Computed properties of Ca2Rh3Zn (R-3m)

This crystal was built from La2Rh3Zn (R-3m; itself a constructed crystal) by replacing La by Ca.

How was it computed?
The geometry is from r2SCAN (500 eV cutoff) under symmetry constraints. Values from PBEsol follow a separate relaxation.

Computing times, on virtual CPUs of a shared AMD EPYC server
Method | k-points | One run
r2SCAN | 8×8×8 | 32 s on 1 CPU
PBEsol | 8×8×8 | 24 s on 1 CPU
r2SCAN+SOC | 8×8×8 | 86 s on 1 CPU
HSEsol | 7×7×7 | 54 s on 4 CPUs
HSE06 | 7×7×7 | 56 s on 4 CPUs
PBEsol+DMFT (w2dynamics) | 8×8×8 | not given
One run is the wall time to compute the 6-atom cell from scratch, at fixed geometry with those k-points, plus any analysis of its bands, orbitals and charges, which differs between methods. DMFT's k-points and times are for primitive cells, which can have fewer atoms, and one run covers its bands and all the iterations of its loop.

The plasma energy is the unscreened one, from the bands' slopes on the Fermi surface, which was sampled on a fine grid of its own, and not on the k-mesh. It is not the plasmon's energy, which is shifted by transitions between bands. Among metals that have been measured, Drude fits to optical data mostly come within 10% of such values for simple and noble metals. They are up to about 40% lower for transition metals and their compounds, and lower still for strongly correlated ones. The mean over directions is a root mean square, and can be far from the value in any one direction: here the values in the basal plane and along c differ by a factor of up to 1.8. The resistivity is only the part that phonons cause in a perfect, ordered crystal, by the Boltzmann equation with harmonic phonons and no thermal expansion. In tests, half of 74 compounds measured 1.1 to 2 times r2SCAN's value, or 1.2 to 2.1 times PBEsol's, in part from their defects. A quarter measured more, carbides often several times as much, and a few about a third less than was computed. The mean over directions is the inverse of the mean conductivity, and is near a polycrystal's value.

Where are the atoms?
The crystal is trigonal (R-3m). Its primitive cell in fractional coordinates:
a, b, c = 5.192, 5.192, 5.192 Å; α, β, γ = 63.1°, 63.1°, 63.1°
Zn 0 0 0
Rh 0 0 0.5
Rh 0.5 0 0
Rh 0 0.5 0
Ca 0.3746 0.3746 0.3746
Ca 0.6254 0.6254 0.6254

What is known of its stability?
At 0 K, r2SCAN finds no imaginary vibration in a supercell of 48 atoms.

What does the calculation predict?
Method | Formation energy (eV/atom) | Volume per atom (Å³) | Resistivity from phonons at 300 K (mean over directions), in μΩ cm | Drude plasma energy (mean over directions), in eV
r2SCAN | −0.503 | 17.63 | 46.5 | 3.38
PBEsol | −0.436 | 17.28 | 46.9 | 3.26

It has no band gap in r2SCAN, and the states at the Fermi level are mainly Rh d. It has none in HSEsol or HSE06 either. Dynamical mean-field theory (PBEsol+DMFT in w2dynamics; U = 4.5 eV and J = 0.67 eV on Rh d) describes the paramagnet at 600 K. Such results depend on U and J. The paramagnet is a Fermi liquid. It has a mass enhancement of 1.2 and no large unscreened d moment.